Relaxed structures from a DFT study of SiHF2 adsorbed on Si-terminated IrSi(011) (axes b < a < c)

They can include metastable forms and reference structures, such as a clean host or a free molecule. Learned potentials proposed many of the starting structures, and made any amorphous part.

A slab (F2HIr48Si49), relaxed in rev-vdW-DF2 with the first 48 atoms held:
100
Lattice="13.176 0 0 -5.5698 11.9409 0 0 0 22.5" pbc="T T F"
Si 6.923 2.416 6
Si -0.296 2.818 6
Si 2.237 5.401 6
Si 8.194 5.803 6
Si -2.449 8.386 6
Si 3.507 8.788 6
Si 6.04 11.371 6
Si -1.179 11.774 6
Ir 0.398 0.6 6.788
Ir 4.62 2.107 6.788
Ir 8.888 3.585 6.788
Ir -0.066 5.092 6.788
Ir 4.201 6.571 6.788
Ir 8.423 8.078 6.788
Ir -0.485 9.556 6.788
Ir 3.737 11.063 6.788
Ir 6.696 0.194 7.05
Ir 10.963 1.672 7.05
Ir 2.009 3.179 7.05
Ir 6.277 4.657 7.05
Ir -2.677 6.164 7.05
Ir 1.59 7.643 7.05
Ir 5.812 9.15 7.05
Ir -3.096 10.628 7.05
Si 2.703 0.961 7.837
Si 8.66 1.364 7.837
Si 11.193 3.947 7.837
Si 3.973 4.349 7.837
Si 6.506 6.932 7.837
Si -0.713 7.334 7.837
Si 1.82 9.917 7.837
Si 7.777 10.319 7.837
Si 12.434 0.724 8.916
Si 5.215 1.126 8.916
Si 7.747 3.709 8.916
Si 0.528 4.111 8.916
Si 3.061 6.694 8.916
Si 9.018 7.096 8.916
Si -1.625 9.68 8.916
Si 4.331 10.082 8.916
Ir 10.131 0.415 9.704
Ir 1.222 1.894 9.704
Ir 5.444 3.401 9.704
Ir 9.712 4.879 9.704
Ir 0.758 6.386 9.704
Ir 5.025 7.864 9.704
Ir -3.929 9.371 9.704
Ir 0.339 10.849 9.704
Ir 7.524 1.504 9.912
Ir -1.376 2.976 9.91
Ir 2.833 4.488 9.91
Ir 7.112 5.958 9.909
Ir -1.848 7.479 9.91
Ir 2.426 8.95 9.915
Ir 6.637 10.454 9.906
Ir -2.268 11.929 9.982
Si 3.508 2.293 10.739
Si 9.506 2.65 10.742
Si -1.171 5.259 10.739
Si 4.819 5.637 10.748
Si 7.313 8.245 10.729
Si 0.131 8.625 10.743
Si 2.631 11.232 10.749
Si -4.569 11.609 10.726
Si 0.124 2.162 11.872
Si 6.148 2.506 11.885
Si 8.607 5.127 11.879
Si 1.46 5.499 11.879
Si 3.912 8.116 11.884
Si -3.233 8.503 11.881
Si -0.755 11.111 11.878
Si 5.27 11.461 11.877
Ir 6.861 0.3 12.603
Ir 11.004 1.852 12.581
Ir 2.165 3.298 12.603
Ir 6.305 4.843 12.596
Ir -2.518 6.274 12.572
Ir 1.613 7.827 12.591
Ir 5.959 9.244 12.587
Ir 4.193 1.356 12.781
Ir 8.393 2.888 12.81
Ir -0.486 4.343 12.806
Ir 3.696 5.874 12.81
Ir 8.002 7.325 12.771
Ir -0.966 8.857 12.823
Ir 3.327 10.313 12.809
Ir -3.011 10.767 12.841
Ir 7.522 11.828 12.796
Si 9.12 0.653 13.414
Si 1.845 1.112 13.413
Si 4.426 3.631 13.412
Si 10.365 4.054 13.41
Si -0.263 6.615 13.417
Si 5.672 7.035 13.418
Si 1.009 10.023 13.418
Si 8.148 9.584 13.476
Si -2.891 10.33 15.084
F 8.676 9.605 15.348
F -2.002 9.152 15.727
H -2.908 11.375 16.141

A slab (F2HIr48Si49), relaxed in rev-vdW-DF2 with the first 48 atoms held:
100
Lattice="13.176 0 0 -5.5698 11.9409 0 0 0 22.5" pbc="T T F"
Si 6.923 2.416 6
Si -0.296 2.818 6
Si 2.237 5.401 6
Si 8.194 5.803 6
Si -2.449 8.386 6
Si 3.507 8.788 6
Si 6.04 11.371 6
Si -1.179 11.774 6
Ir 0.398 0.6 6.788
Ir 4.62 2.107 6.788
Ir 8.888 3.585 6.788
Ir -0.066 5.092 6.788
Ir 4.201 6.571 6.788
Ir 8.423 8.078 6.788
Ir -0.485 9.556 6.788
Ir 3.737 11.063 6.788
Ir 6.696 0.194 7.05
Ir 10.963 1.672 7.05
Ir 2.009 3.179 7.05
Ir 6.277 4.657 7.05
Ir -2.677 6.164 7.05
Ir 1.59 7.643 7.05
Ir 5.812 9.15 7.05
Ir -3.096 10.628 7.05
Si 2.703 0.961 7.837
Si 8.66 1.364 7.837
Si 11.193 3.947 7.837
Si 3.973 4.349 7.837
Si 6.506 6.932 7.837
Si -0.713 7.334 7.837
Si 1.82 9.917 7.837
Si 7.777 10.319 7.837
Si 12.434 0.724 8.916
Si 5.215 1.126 8.916
Si 7.747 3.709 8.916
Si 0.528 4.111 8.916
Si 3.061 6.694 8.916
Si 9.018 7.096 8.916
Si -1.625 9.68 8.916
Si 4.331 10.082 8.916
Ir 10.131 0.415 9.704
Ir 1.222 1.894 9.704
Ir 5.444 3.401 9.704
Ir 9.712 4.879 9.704
Ir 0.758 6.386 9.704
Ir 5.025 7.864 9.704
Ir -3.929 9.371 9.704
Ir 0.339 10.849 9.704
Ir 7.522 1.5 9.902
Ir 2.843 4.492 9.911
Ir 7.116 5.968 9.918
Ir -1.851 7.47 9.913
Ir 2.428 8.945 9.913
Ir 6.644 10.461 9.915
Ir -2.271 11.933 9.908
Ir -1.386 2.971 9.967
Si 3.524 2.266 10.738
Si 9.488 2.663 10.722
Si -1.178 5.272 10.744
Si 4.827 5.636 10.746
Si 7.318 8.247 10.748
Si 0.136 8.62 10.742
Si 2.639 11.227 10.723
Si -4.593 11.625 10.822
Si 0.129 2.132 11.875
Si 6.169 2.52 11.876
Si 8.63 5.148 11.878
Si 1.47 5.493 11.879
Si 3.94 8.116 11.876
Si -3.216 8.478 11.869
Si -0.784 11.093 11.867
Si 5.322 11.476 11.864
Ir 6.844 0.286 12.559
Ir 2.184 3.271 12.572
Ir 6.33 4.846 12.604
Ir -2.508 6.283 12.62
Ir 1.629 7.83 12.593
Ir 5.988 9.271 12.592
Ir -3.091 10.827 12.586
Ir 4.228 1.352 12.806
Ir 11.044 1.821 12.811
Ir 8.42 2.89 12.809
Ir -0.477 4.337 12.779
Ir 3.713 5.875 12.812
Ir 8.008 7.322 12.818
Ir -0.986 8.855 12.803
Ir 3.331 10.309 12.777
Ir 7.532 11.868 13.216
Si 9.055 0.636 13.363
Si 4.44 3.639 13.402
Si 10.359 4.095 13.441
Si -0.245 6.614 13.414
Si 5.683 7.042 13.431
Si 8.265 9.574 13.43
Si 0.991 10.02 13.403
Si 1.96 1.084 13.458
H 7.285 11.481 14.847
Si 11.812 1.09 14.861
F -0.544 2.056 15.844
F 10.753 0.394 15.863

A slab (F2HIr48Si49), relaxed in rev-vdW-DF2 with the first 48 atoms held:
100
Lattice="13.176 0 0 -5.5698 11.9409 0 0 0 22.5" pbc="T T F"
Si 6.923 2.416 6
Si -0.296 2.818 6
Si 2.237 5.401 6
Si 8.194 5.803 6
Si -2.449 8.386 6
Si 3.507 8.788 6
Si 6.04 11.371 6
Si -1.179 11.774 6
Ir 0.398 0.6 6.788
Ir 4.62 2.107 6.788
Ir 8.888 3.585 6.788
Ir -0.066 5.092 6.788
Ir 4.201 6.571 6.788
Ir 8.423 8.078 6.788
Ir -0.485 9.556 6.788
Ir 3.737 11.063 6.788
Ir 6.696 0.194 7.05
Ir 10.963 1.672 7.05
Ir 2.009 3.179 7.05
Ir 6.277 4.657 7.05
Ir -2.677 6.164 7.05
Ir 1.59 7.643 7.05
Ir 5.812 9.15 7.05
Ir -3.096 10.628 7.05
Si 2.703 0.961 7.837
Si 8.66 1.364 7.837
Si 11.193 3.947 7.837
Si 3.973 4.349 7.837
Si 6.506 6.932 7.837
Si -0.713 7.334 7.837
Si 1.82 9.917 7.837
Si 7.777 10.319 7.837
Si 12.434 0.724 8.916
Si 5.215 1.126 8.916
Si 7.747 3.709 8.916
Si 0.528 4.111 8.916
Si 3.061 6.694 8.916
Si 9.018 7.096 8.916
Si -1.625 9.68 8.916
Si 4.331 10.082 8.916
Ir 10.131 0.415 9.704
Ir 1.222 1.894 9.704
Ir 5.444 3.401 9.704
Ir 9.712 4.879 9.704
Ir 0.758 6.386 9.704
Ir 5.025 7.864 9.704
Ir -3.929 9.371 9.704
Ir 0.339 10.849 9.704
Ir 7.524 1.504 9.912
Ir -1.376 2.977 9.911
Ir 2.834 4.489 9.911
Ir 7.113 5.964 9.911
Ir -1.848 7.48 9.912
Ir 2.427 8.951 9.915
Ir 6.637 10.455 9.905
Ir -2.267 11.933 9.98
Si 3.506 2.295 10.742
Si 9.505 2.651 10.742
Si -1.173 5.26 10.74
Si 4.819 5.639 10.748
Si 7.311 8.247 10.737
Si 0.133 8.626 10.741
Si -4.569 11.608 10.732
Si 2.629 11.233 10.751
Si 0.123 2.16 11.873
Si 6.148 2.509 11.887
Si 8.605 5.128 11.879
Si 1.457 5.499 11.88
Si 3.91 8.117 11.885
Si -3.249 8.503 11.884
Si -0.747 11.114 11.873
Si 5.268 11.458 11.877
Ir 6.859 0.304 12.609
Ir 11.004 1.85 12.579
Ir 2.16 3.296 12.604
Ir 6.304 4.846 12.596
Ir -2.521 6.276 12.575
Ir 1.609 7.828 12.589
Ir 5.948 9.239 12.584
Ir 4.191 1.36 12.785
Ir 8.393 2.889 12.81
Ir -0.487 4.344 12.806
Ir 3.693 5.874 12.809
Ir 8.001 7.322 12.777
Ir -0.97 8.856 12.819
Ir 3.321 10.315 12.812
Ir -3.004 10.779 12.785
Ir 7.52 11.824 12.8
Si 9.12 0.654 13.416
Si 1.842 1.109 13.421
Si 4.425 3.633 13.411
Si 10.364 4.054 13.409
Si -0.267 6.617 13.417
Si 5.668 7.036 13.424
Si 1.003 10.024 13.42
Si 8.129 9.587 13.527
Si -3.019 10.24 14.986
H 8.588 9.524 15.138
F -2.226 9.063 15.73
F -3.2 11.344 16.134

A slab (F2HIr48Si49), relaxed in rev-vdW-DF2 with the first 48 atoms held:
100
Lattice="13.176 0 0 -5.5698 11.9409 0 0 0 22.5" pbc="T T F"
Si 6.923 2.416 6
Si -0.296 2.818 6
Si 2.237 5.401 6
Si 8.194 5.803 6
Si -2.449 8.386 6
Si 3.507 8.788 6
Si 6.04 11.371 6
Si -1.179 11.774 6
Ir 0.398 0.6 6.788
Ir 4.62 2.107 6.788
Ir 8.888 3.585 6.788
Ir -0.066 5.092 6.788
Ir 4.201 6.571 6.788
Ir 8.423 8.078 6.788
Ir -0.485 9.556 6.788
Ir 3.737 11.063 6.788
Ir 6.696 0.194 7.05
Ir 10.963 1.672 7.05
Ir 2.009 3.179 7.05
Ir 6.277 4.657 7.05
Ir -2.677 6.164 7.05
Ir 1.59 7.643 7.05
Ir 5.812 9.15 7.05
Ir -3.096 10.628 7.05
Si 2.703 0.961 7.837
Si 8.66 1.364 7.837
Si 11.193 3.947 7.837
Si 3.973 4.349 7.837
Si 6.506 6.932 7.837
Si -0.713 7.334 7.837
Si 1.82 9.917 7.837
Si 7.777 10.319 7.837
Si 12.434 0.724 8.916
Si 5.215 1.126 8.916
Si 7.747 3.709 8.916
Si 0.528 4.111 8.916
Si 3.061 6.694 8.916
Si 9.018 7.096 8.916
Si -1.625 9.68 8.916
Si 4.331 10.082 8.916
Ir 10.131 0.415 9.704
Ir 1.222 1.894 9.704
Ir 5.444 3.401 9.704
Ir 9.712 4.879 9.704
Ir 0.758 6.386 9.704
Ir 5.025 7.864 9.704
Ir -3.929 9.371 9.704
Ir 0.339 10.849 9.704
Ir 7.522 1.501 9.91
Ir -1.38 2.97 9.905
Ir 2.837 4.49 9.911
Ir 7.116 5.967 9.914
Ir 2.428 8.943 9.91
Ir 6.644 10.459 9.915
Ir -2.259 11.933 9.912
Ir -1.848 7.466 9.974
Si 3.512 2.273 10.742
Si 9.509 2.649 10.73
Si -1.162 5.243 10.723
Si 4.819 5.639 10.741
Si 0.153 8.626 10.739
Si 2.63 11.228 10.748
Si -4.551 11.611 10.749
Si 7.321 8.242 10.751
Si 0.111 2.159 11.878
Si 6.136 2.506 11.88
Si 8.622 5.139 11.874
Si 1.463 5.505 11.874
Si 3.924 8.126 11.88
Si -3.231 8.494 11.873
Si -0.768 11.111 11.885
Si 5.26 11.454 11.884
Ir 6.853 0.299 12.598
Ir 10.986 1.846 12.587
Ir 2.155 3.293 12.581
Ir 6.309 4.849 12.581
Ir 1.629 7.834 12.605
Ir 5.974 9.247 12.594
Ir -3.07 10.824 12.603
Ir 4.198 1.365 12.811
Ir 8.384 2.885 12.771
Ir -0.509 4.355 12.797
Ir 3.698 5.874 12.807
Ir -2.588 6.298 12.795
Ir -0.986 8.853 12.78
Ir 3.32 10.31 12.81
Ir 7.498 11.854 12.81
Ir 7.996 7.347 12.852
Si 9.106 0.651 13.419
Si 1.865 1.081 13.415
Si 4.419 3.644 13.412
Si -0.225 6.621 13.416
Si 5.662 7.036 13.419
Si 8.218 9.636 13.422
Si 0.978 10.024 13.412
Si 10.371 3.978 13.476
Si 9.987 6.27 15.001
F 10.112 4.509 15.32
H 8.655 6.5 15.623
F -2.143 6.819 16.093

A slab (F2HIr48Si49), relaxed in rev-vdW-DF2 with the first 48 atoms held:
100
Lattice="13.176 0 0 -5.5698 11.9409 0 0 0 22.5" pbc="T T F"
Si 6.923 2.416 6
Si -0.296 2.818 6
Si 2.237 5.401 6
Si 8.194 5.803 6
Si -2.449 8.386 6
Si 3.507 8.788 6
Si 6.04 11.371 6
Si -1.179 11.774 6
Ir 0.398 0.6 6.788
Ir 4.62 2.107 6.788
Ir 8.888 3.585 6.788
Ir -0.066 5.092 6.788
Ir 4.201 6.571 6.788
Ir 8.423 8.078 6.788
Ir -0.485 9.556 6.788
Ir 3.737 11.063 6.788
Ir 6.696 0.194 7.05
Ir 10.963 1.672 7.05
Ir 2.009 3.179 7.05
Ir 6.277 4.657 7.05
Ir -2.677 6.164 7.05
Ir 1.59 7.643 7.05
Ir 5.812 9.15 7.05
Ir -3.096 10.628 7.05
Si 2.703 0.961 7.837
Si 8.66 1.364 7.837
Si 11.193 3.947 7.837
Si 3.973 4.349 7.837
Si 6.506 6.932 7.837
Si -0.713 7.334 7.837
Si 1.82 9.917 7.837
Si 7.777 10.319 7.837
Si 12.434 0.724 8.916
Si 5.215 1.126 8.916
Si 7.747 3.709 8.916
Si 0.528 4.111 8.916
Si 3.061 6.694 8.916
Si 9.018 7.096 8.916
Si -1.625 9.68 8.916
Si 4.331 10.082 8.916
Ir 10.131 0.415 9.704
Ir 1.222 1.894 9.704
Ir 5.444 3.401 9.704
Ir 9.712 4.879 9.704
Ir 0.758 6.386 9.704
Ir 5.025 7.864 9.704
Ir -3.929 9.371 9.704
Ir 0.339 10.849 9.704
Ir 7.527 1.505 9.914
Ir -1.376 2.977 9.911
Ir 2.836 4.488 9.914
Ir 7.108 5.952 9.902
Ir -1.849 7.475 9.91
Ir 2.432 8.954 9.915
Ir -2.26 11.926 9.909
Ir 6.639 10.446 9.971
Si 3.513 2.272 10.745
Si 9.505 2.658 10.749
Si -1.176 5.259 10.742
Si 4.82 5.639 10.734
Si 7.333 8.223 10.722
Si 0.131 8.626 10.741
Si 2.63 11.233 10.744
Si -4.537 11.609 10.741
Si 0.113 2.155 11.883
Si 6.145 2.503 11.883
Si 8.6 5.151 11.88
Si 1.451 5.494 11.88
Si 3.936 8.143 11.877
Si -3.226 8.491 11.874
Si -0.765 11.111 11.879
Si 5.262 11.466 11.876
Ir 6.852 0.293 12.591
Ir 10.984 1.866 12.591
Ir 2.164 3.285 12.592
Ir 6.301 4.84 12.584
Ir -2.53 6.278 12.583
Ir 1.614 7.834 12.572
Ir -3.06 10.825 12.605
Ir 4.202 1.36 12.809
Ir 8.38 2.9 12.811
Ir -0.489 4.348 12.808
Ir 3.695 5.876 12.788
Ir 7.987 7.359 12.807
Ir -0.993 8.861 12.807
Ir 3.299 10.324 12.827
Ir 7.505 11.846 12.786
Ir 5.902 9.295 12.862
Si 9.097 0.672 13.416
Si 1.862 1.073 13.419
Si 4.418 3.64 13.413
Si 10.355 4.062 13.414
Si -0.269 6.629 13.413
Si 5.67 7.001 13.413
Si 8.265 9.618 13.424
Si 0.972 10.023 13.423
Si 5.404 9.816 15.094
H 5.312 11.258 15.464
F 4.059 9.12 15.671
F 6.559 9.227 16.074
